Relaxed crystal structures

K3ScCl6 (P21/c), relaxed in r2SCAN+rVV10:
{"group": "P2_1/c", "cell": {"a": 12.698, "b": 7.507, "c": 12.086, "beta": 109.14}, "sites": [["K", "4e", 0.1034, 0.0026, 0.3667], ["K", "4e", 0.3162, 0.5612, 0.2653], ["K", "4e", 0.3193, 0.0736, 0.1113], ["Sc", "2a", 0, 0, 0], ["Sc", "2d", 0.5, 0, 0.5], ["Cl", "4e", 0.1023, 0.2178, 0.5924], ["Cl", "4e", 0.1125, 0.5126, 0.3688], ["Cl", "4e", 0.1385, 0.681, 0.6478], ["Cl", "4e", 0.3452, 0.2045, 0.3923], ["Cl", "4e", 0.3526, 0.7125, 0.0058], ["Cl", "4e", 0.4992, 0.6348, 0.81]]}

ScCl3 (R-3), relaxed in r2SCAN+rVV10:
{"group": "R-3", "cell": {"a": 6.346, "c": 17.58}, "sites": [["Sc", "6c", 0, 0, 0.3335], ["Cl", "18f", 0.356, 0.0005, 0.0803]]}

Cs3Sc2Cl9 (R-3c), relaxed in r2SCAN+rVV10:
{"group": "R-3c", "cell": {"a": 12.594, "c": 17.854}, "sites": [["Cs", "18e", 0.6612, 0, 0.25], ["Sc", "12c", 0, 0, 0.3481], ["Cl", "18e", 0.1531, 0, 0.25], ["Cl", "36f", 0.1659, 0.1693, 0.4118]]}

ScTeCl (Pmmn), relaxed in r2SCAN+rVV10:
{"group": "Pmmn", "origin": 2, "cell": {"a": 5.798, "b": 3.877, "c": 7.634}, "sites": [["Sc", "2b", 0.25, 0.75, 0.1498], ["Te", "2a", 0.25, 0.25, 0.8645], ["Cl", "2a", 0.25, 0.25, 0.3598]]}

ScTeCl (Pmmn), relaxed in r2SCAN:
{"group": "Pmmn", "origin": 2, "cell": {"a": 5.831, "b": 3.902, "c": 7.897}, "sites": [["Sc", "2b", 0.25, 0.75, 0.1448], ["Te", "2a", 0.25, 0.25, 0.8694], ["Cl", "2a", 0.25, 0.25, 0.3472]]}

CoSc7Cl12 (R-3), relaxed in r2SCAN+rVV10:
{"group": "R-3", "cell": {"a": 13.107, "c": 9.147}, "sites": [["Co", "3a", 0, 0, 0], ["Sc", "3b", 0, 0, 0.5], ["Sc", "18f", 0.8774, 0.044, 0.1463], ["Cl", "18f", 0.2327, 0.313, -0.0093], ["Cl", "18f", 0.1253, 0.9522, 0.3394]]}

Sc7IrCl12 (R-3), relaxed in r2SCAN+rVV10:
{"group": "R-3", "cell": {"a": 13.302, "c": 9.077}, "sites": [["Ir", "3a", 0, 0, 0], ["Sc", "3b", 0, 0, 0.5], ["Sc", "18f", 0.8739, 0.0455, 0.1566], ["Cl", "18f", 0.2301, 0.3108, -0.0077], ["Cl", "18f", 0.1277, 0.9515, 0.3414]]}

Sc2SiCl2 (P-3m1), relaxed in r2SCAN+rVV10:
{"group": "P-3m1", "cell": {"a": 3.724, "c": 9.187}, "sites": [["Si", "1a", 0, 0, 0], ["Sc", "2d", "1/3", "2/3", 0.1714], ["Cl", "2d", "1/3", "2/3", 0.6636]]}

ScTeCl (C2/m), relaxed in r2SCAN+rVV10:
{"group": "C2/m", "cell": {"a": 6.938, "b": 12.029, "c": 12.774, "beta": 100.62}, "sites": [["Sc", "4g", 0, 0.3326, 0], ["Sc", "8j", 0.7677, 0.3334, 0.2758], ["Te", "4i", 0.3846, 0, 0.1369], ["Te", "8j", 0.3815, 0.3359, 0.1364], ["Cl", "4i", 0.1981, 0, 0.383], ["Cl", "8j", 0.6068, 0.1964, 0.3807]]}

ScTeCl (Cmcm), relaxed in r2SCAN+rVV10:
{"group": "Cmcm", "cell": {"a": 3.883, "b": 14.676, "c": 5.829}, "sites": [["Sc", "4c", 0, 0.1758, 0.25], ["Te", "4c", 0, 0.824, 0.25], ["Cl", "4c", 0, 0.5676, 0.25]]}

ScTeCl (Cccm), relaxed in r2SCAN+rVV10:
{"group": "Cccm", "cell": {"a": 10.928, "b": 11.321, "c": 5.81}, "sites": [["Sc", "8l", 0.1344, 0.1321, 0], ["Te", "8l", 0.1322, 0.8748, 0], ["Cl", "8l", 0.1366, 0.3537, 0]]}
